Relaxed surfaces of SrSn3Se4 (Pm-3m)

Miller indices refer to the conventional cell with roughly a = 6.0 Å. A slab's termination, or an adsorbate's site, needn't be the most stable one. Unless it was free, the lattice is the bulk crystal's, which may come from another functional.

A (100) slab (12 Se, 9 Sn and 3 Sr atoms), relaxed in r2SCAN+rVV10 with the first 8 atoms held:
24
Lattice="6.0556 0 0 0 6.0556 0 0 0 30.5391" pbc="T T F"
Sr 0 0 13.756
Se 3.028 0 13.756
Se 0 3.028 13.756
Sn 3.028 3.028 13.756
Se 0 0 16.783
Sn 3.028 0 16.783
Sn 0 3.028 16.783
Se 3.028 3.028 16.783
Sr 0 0 7.658
Se 3.028 0 7.724
Se 0 3.028 7.724
Sn 3.028 3.028 7.763
Se 3.028 3.028 10.48
Se 0 0 10.63
Sn 3.028 0 10.562
Sn 0 3.028 10.562
Sr 0 0 19.898
Se 3.028 0 19.972
Se 0 3.028 19.972
Sn 3.028 3.028 20.008
Se 3.028 3.028 22.715
Sn 3.028 0 22.76
Sn 0 3.028 22.76
Se 0 0 22.899

A (110) slab (12 Se, 9 Sn and 3 Sr atoms), relaxed in r2SCAN+rVV10 with the first 12 atoms held:
24
Lattice="6.0556 0 0 0 8.564 0 0 0 28.2459" pbc="T T F"
Se 0 2.141 11.982
Sn 3.028 2.141 11.982
Se 0 6.423 11.982
Sn 3.028 6.423 11.982
Sr 0 0 14.123
Se 3.028 0 14.123
Sn 0 4.282 14.123
Se 3.028 4.282 14.123
Se 0 2.141 16.264
Sn 3.028 2.141 16.264
Se 0 6.423 16.264
Sn 3.028 6.423 16.264
Se 0 6.481 7.821
Sn 3.028 6.396 8
Sr 0 4.248 9.822
Se 3.028 4.316 9.825
Sn 0 8.263 9.807
Se 3.028 8.39 9.867
Sr 0 4.248 18.424
Se 3.028 4.316 18.421
Sn 0 8.263 18.439
Se 3.028 8.39 18.379
Sn 3.028 6.396 20.246
Se 0 6.481 20.425

A (310) slab (24 Se, 18 Sn and 6 Sr atoms), relaxed in r2SCAN+rVV10 with the first 20 atoms held:
48
Lattice="6.0556 0 0 0 19.1496 0 0 0 26.8898" pbc="T T F"
Se 0 4.787 11.53
Sn 3.028 4.787 11.53
Se 0 14.362 11.53
Sn 3.028 14.362 11.53
Sr 0 1.915 12.487
Se 3.028 1.915 12.487
Sn 0 11.49 12.487
Se 3.028 11.49 12.487
Se 0 8.617 13.445
Sn 3.028 8.617 13.445
Se 0 18.192 13.445
Sn 3.028 18.192 13.445
Sn 0 5.745 14.402
Se 3.028 5.745 14.402
Sr 0 15.32 14.402
Se 3.028 15.32 14.402
Se 0 2.872 15.36
Sn 3.028 2.872 15.36
Se 0 12.447 15.36
Sn 3.028 12.447 15.36
Se 0 16.261 7.787
Sn 3.028 16.097 7.88
Sr 0 13.388 8.683
Se 3.028 13.451 8.715
Sn 0 3.809 8.896
Se 3.028 3.86 8.929
Se 0 1.241 9.5
Sn 3.028 1.249 9.713
Se 0 10.56 9.786
Sn 3.028 10.514 9.913
Sn 0 17.058 10.312
Se 3.028 17.026 10.419
Sr 0 7.676 10.585
Se 3.028 7.711 10.705
Sn 0 18.903 16.134
Se 3.028 19.055 16.071
Sr 0 9.532 16.413
Se 3.028 9.681 16.379
Sn 3.028 16.325 17.015
Sn 3.028 6.426 17.123
Se 0 6.533 17.116
Se 0 16.424 17.203
Se 3.028 13.276 18.049
Sr 0 3.759 18.127
Se 3.028 3.765 18.096
Sn 0 13.218 18.1
Sn 3.028 10.702 18.954
Se 0 10.772 19.152

A (210) slab (16 Se, 12 Sn and 4 Sr atoms), relaxed in r2SCAN+rVV10 with the first 12 atoms held:
32
Lattice="6.0556 0 0 0 13.5408 0 0 0 26.2326" pbc="T T F"
Sr 0 2.708 11.762
Se 3.028 2.708 11.762
Se 0 9.479 11.762
Sn 3.028 9.479 11.762
Se 0 0 13.116
Sn 3.028 0 13.116
Sn 0 6.77 13.116
Se 3.028 6.77 13.116
Se 0 4.062 14.47
Sn 3.028 4.062 14.47
Sr 0 10.833 14.47
Se 3.028 10.833 14.47
Se 0 10.949 7.682
Sn 3.028 10.811 7.757
Se 0 1.327 9.051
Sr 0 8.251 9.062
Se 3.028 8.358 9.081
Sn 3.028 1.421 9.182
Sn 0 12.329 9.996
Se 3.028 12.334 10.052
Sn 3.028 5.503 10.691
Se 0 5.58 10.664
Sn 0 1.282 15.53
Se 3.028 1.364 15.491
Sn 3.028 8.041 16.142
Se 0 8.189 16.201
Se 3.028 5.332 17.118
Sr 0 5.351 17.148
Sn 3.028 11.957 17.056
Se 0 12.112 17.25
Se 3.028 9.537 18.412
Sn 0 9.722 18.464
